Relaxed surfaces of AsTa2W2 (I4/mmm)

Miller indices refer to the conventional cell with roughly a = 3.2 Å, c = 15.6 Å. A slab's termination, or an adsorbate's site, needn't be the most stable one. Unless it was free, the lattice is the bulk crystal's, which may come from another functional.

A (001) slab (4 As, 8 Ta and 8 W atoms), relaxed in r2SCAN:
20
Lattice="4.7217 0 0 0 4.7217 0 0 0 29.6954" pbc="T T F"
As 0 0 7.702
Ta 2.361 0 8.909
Ta 0 2.361 8.909
W 2.361 2.361 10.347
W 0 0 10.447
W 2.361 0 11.904
W 0 2.361 11.904
Ta 2.361 2.361 13.378
Ta 0 0 13.483
As 2.361 0 14.848
As 0 2.361 14.848
Ta 2.361 2.361 16.212
Ta 0 0 16.317
W 2.361 0 17.791
W 0 2.361 17.791
W 2.361 2.361 19.248
W 0 0 19.348
Ta 2.361 0 20.787
Ta 0 2.361 20.787
As 2.361 2.361 21.993
